Relaxed surfaces of Sr3AlScN4 (Pnna)

Miller indices refer to the conventional cell with roughly a = 6.0 Å, b = 10.7 Å, c = 9.7 Å. A slab's termination, or an adsorbate's site, needn't be the most stable one. Unless it was free, the lattice is the bulk crystal's, which may come from another functional.

A (001) slab (8 Al, 32 N, 8 Sc and 24 Sr atoms), relaxed in r2SCAN+rVV10:
72
Lattice="5.9792 0 0 0 10.4204 0 0 0 32.967" pbc="T T F"
Sr 5.349 1.49 7.788
Sr 3.62 8.93 7.788
Sr 4.484 5.21 7.966
N 0.545 3.725 8.238
N 2.445 6.696 8.238
N 2.983 0.838 8.518
N 0.006 9.582 8.518
Al 1.495 5.21 8.984
Sc 2.033 2.584 9.182
Sc 0.957 7.836 9.182
Al 1.495 0 9.477
N 2.939 4.29 9.977
N 0.05 6.131 9.977
N 0.739 1.455 10.434
N 2.25 8.966 10.434
Sr 4.484 0 10.814
Sr 5.322 3.618 10.784
Sr 3.647 6.803 10.784
Sr 2.319 3.641 12.488
Sr 0.67 6.779 12.488
Sr 1.495 0 12.57
N 3.706 1.445 12.93
N 5.263 8.976 12.93
N 5.897 4.323 13.226
N 3.072 6.097 13.226
Al 4.484 0 13.92
Sc 5.027 2.608 14.073
Sc 3.942 7.812 14.073
Al 4.484 5.21 14.234
N 5.895 0.894 14.91
N 3.074 9.527 14.91
N 3.719 3.769 15.234
N 5.25 6.651 15.234
Sr 2.311 1.568 15.614
Sr 1.495 5.21 15.598
Sr 0.678 8.853 15.614
Sr 5.301 1.568 17.353
Sr 4.484 5.21 17.369
Sr 3.668 8.853 17.353
N 0.729 3.769 17.733
N 2.261 6.651 17.733
N 2.905 0.894 18.057
N 0.084 9.527 18.057
Al 1.495 5.21 18.733
Sc 2.037 2.608 18.894
Sc 0.952 7.812 18.894
Al 1.495 0 19.047
N 2.907 4.323 19.741
N 0.082 6.097 19.741
N 0.716 1.445 20.037
N 2.273 8.976 20.037
Sr 4.484 0 20.398
Sr 5.309 3.641 20.479
Sr 3.66 6.779 20.479
Sr 1.495 0 22.153
Sr 2.332 3.618 22.183
Sr 0.657 6.803 22.183
N 3.729 1.455 22.533
N 5.24 8.966 22.533
N 5.929 4.29 22.99
N 3.04 6.131 22.99
Al 4.484 0 23.49
Sc 5.022 2.584 23.785
Sc 3.946 7.836 23.785
Al 4.484 5.21 23.983
N 5.973 0.838 24.449
N 2.996 9.582 24.449
N 3.534 3.725 24.729
N 5.434 6.696 24.729
Sr 1.495 5.21 25.001
Sr 2.36 1.49 25.179
Sr 0.63 8.93 25.179
